Relaxed crystal structures

AgIn2Se3I (P1), relaxed in r2SCAN+rVV10:
{"group": "P1", "cell": {"a": 6.029, "b": 6.005, "c": 7.202, "alpha": 65.11, "beta": 65.79, "gamma": 89.22}, "sites": [["Ag", "1a", 0, 0, 0], ["In", "1a", 0.5619, 0.5789, 0.0068], ["In", "1a", 0.7146, 0.3104, 0.5593], ["I", "1a", 0.1429, 0.1625, 0.2858], ["Se", "1a", 0.587, 0.6854, 0.3068], ["Se", "1a", 0.4006, 0.9045, 0.7451], ["Se", "1a", 0.9201, 0.4408, 0.7576]]}

In2HSe3I (Cm), relaxed in r2SCAN+rVV10:
{"group": "Cm", "cell": {"a": 17.075, "b": 8.392, "c": 7.075, "beta": 126.62}, "sites": [["In", "2a", 0.2466, 0, 0.974], ["In", "2a", 0.9934, 0, 0.9861], ["In", "4b", 0.2713, 0.2483, 0.5737], ["Se", "2a", 0.1944, 0, 0.2665], ["Se", "4b", 0.1907, 0.2691, 0.7764], ["Se", "4b", 0.4527, 0.2298, 0.7759], ["Se", "2a", 0.4471, 0, 0.2815], ["I", "2a", 0.6863, 0, 0.2378], ["I", "2a", 0.9491, 0, 0.2946], ["H", "4b", 0.4486, 0.127, 0.4314]]}

In2HSe3Cl (Cm), relaxed in r2SCAN+rVV10:
{"group": "Cm", "cell": {"a": 16.854, "b": 8.203, "c": 6.873, "beta": 126.53}, "sites": [["In", "2a", 0.25, 0, 0.974], ["In", "2a", 1.0043, 0, 1.0158], ["In", "4b", 0.281, 0.258, 0.5907], ["Se", "2a", 0.2038, 0, 0.2861], ["Se", "4b", 0.1952, 0.28, 0.7881], ["Se", "4b", 0.4632, 0.2273, 0.7968], ["Se", "2a", 0.4534, 0, 0.2768], ["Cl", "2a", 0.7139, 0, 0.3035], ["Cl", "2a", 0.9642, 0, 0.2938], ["H", "4b", 0.4561, 0.1297, 0.433]]}

In2HSe3I (Cm), relaxed in r2SCAN+rVV10:
{"group": "Im", "cell": {"a": 7.989, "b": 7.691, "c": 12.169, "beta": 90.08}, "sites": [["In", "2a", 0, 0, 0.025], ["In", "2a", 0.4813, 0, -0.0512], ["In", "2a", 0.747, 0, 0.5552], ["In", "2a", 0.1913, 0, 0.3353], ["Se", "2a", -0.0779, 0, 0.2281], ["Se", "4b", 0.2169, 0.2271, 0.9335], ["Se", "4b", 0.7274, 0.2342, -0.0288], ["Se", "2a", 0.0165, 0, 0.6815], ["I", "2a", 0.4787, 0, 0.6976], ["I", "2a", 0.4757, 0, 0.2058], ["H", "4b", 0.1026, 0.1365, 0.6075]]}

In2HSe3I (Cm), relaxed in r2SCAN+rVV10:
{"group": "Cm", "cell": {"a": 18.889, "b": 9.217, "c": 6.633, "beta": 136.17}, "sites": [["In", "2a", 0.252, 0, 0.98], ["In", "2a", 1.0409, 0, 1.0188], ["In", "4b", 0.3386, 0.2329, 0.7513], ["Se", "2a", 0.2397, 0, 0.3493], ["Se", "4b", 0.2018, 0.2489, 0.7396], ["Se", "4b", 0.4691, 0.2586, 0.7426], ["Se", "2a", 0.7259, 0, 0.3327], ["I", "2a", 0.4604, 0, 0.2555], ["I", "2a", 0.9588, 0, 0.2432], ["H", "2a", 0.7313, 0, 0.122], ["H", "2a", 0.6132, 0, 0.1062]]}

In2HSe3I (Cm), relaxed in r2SCAN+rVV10:
{"group": "Cm", "cell": {"a": 16.822, "b": 8.438, "c": 7.134, "beta": 126.55}, "sites": [["In", "2a", 0.252, 0, 0.98], ["In", "2a", -0.009, 0, -0.0165], ["In", "4b", 0.2679, 0.2482, 0.5631], ["Se", "2a", 0.1921, 0, 0.2616], ["Se", "4b", 0.1774, 0.2581, 0.7476], ["Se", "4b", 0.4519, 0.2389, 0.7689], ["Se", "2a", 0.9507, 0, 0.2971], ["I", "2a", 0.4505, 0, 0.2913], ["I", "2a", 0.6824, 0, 0.23], ["H", "4b", 0.0283, 0.1251, 0.4438]]}

LiInSiSe4 (P2221), relaxed in r2SCAN+rVV10:
{"group": "P222_1", "cell": {"a": 5.79, "b": 10.78, "c": 5.814}, "sites": [["Si", "2c", 0, 0.1241, 0.25], ["Li", "2d", 0.5, 0.8721, 0.25], ["In", "2d", 0.5, 0.3848, 0.25], ["Se", "2a", 0.2231, 0, 0], ["Se", "2b", 0.2168, 0.5, 0], ["Se", "4e", 0.2196, 0.2357, 0.4887]]}

InSiHSe4 (P21), relaxed in r2SCAN+rVV10:
{"group": "P2_1", "cell": {"a": 10.638, "b": 5.528, "c": 5.799, "beta": 90.86}, "sites": [["Si", "2a", 0.1318, 0.25, -0.0044], ["In", "2a", 0.3802, 0.2551, 0.5158], ["Se", "2a", 0.0068, -0.0082, 0.2352], ["Se", "2a", 0.4876, 0.005, 0.2114], ["Se", "2a", 0.2385, 0.5182, 0.2079], ["Se", "2a", 0.2182, -0.0058, 0.7518], ["H", "2a", 0.1091, 0.7766, 0.2412]]}

InSiHSe4 (P2), relaxed in r2SCAN+rVV10:
{"group": "P2", "cell": {"a": 5.784, "b": 10.63, "c": 5.6, "beta": 90.12}, "sites": [["Si", "1a", 0, 0.13, 0], ["Si", "1b", 0, 0.86, 0.5], ["In", "1c", 0.5, 0.3849, 0], ["In", "1d", 0.5, 0.6211, 0.5], ["Se", "2e", 0.2339, -0.0057, 0.7536], ["Se", "2e", 0.2105, 0.4979, 0.7441], ["Se", "2e", 0.2286, 0.2285, 0.2571], ["Se", "2e", 0.2352, 0.7744, 0.2384], ["H", "2e", 0.251, 0.0941, 0.5556]]}

InGeHSe4 (P2), relaxed in r2SCAN+rVV10:
{"group": "P2", "cell": {"a": 5.825, "b": 10.652, "c": 5.664, "beta": 90.21}, "sites": [["Ge", "1a", 0, 0.135, 0], ["Ge", "1b", 0, 0.8537, 0.5], ["In", "1c", 0.5, 0.3842, 0], ["In", "1d", 0.5, 0.6175, 0.5], ["Se", "2e", 0.245, 0.9935, 0.7553], ["Se", "2e", 0.2117, 0.497, 0.7449], ["Se", "2e", 0.2339, 0.236, 0.2686], ["Se", "2e", 0.2413, 0.7658, 0.229], ["H", "2e", 0.2571, 0.0916, 0.559]]}

InSiHSe4 (P2), relaxed in PBEsol:
{"group": "P2", "cell": {"a": 5.838, "b": 10.514, "c": 5.516, "beta": 89.9}, "sites": [["Si", "1a", 0, 0.13, 0], ["Si", "1b", 0, 0.8635, 0.5], ["In", "1c", 0.5, 0.3861, 0], ["In", "1d", 0.5, 0.6273, 0.5], ["Se", "2e", 0.2361, -0.0015, 0.7481], ["Se", "2e", 0.2104, 0.4993, 0.7422], ["Se", "2e", 0.218, 0.2356, 0.2656], ["Se", "2e", 0.2326, 0.7761, 0.2307], ["H", "2e", 0.2433, 0.1027, 0.5344]]}
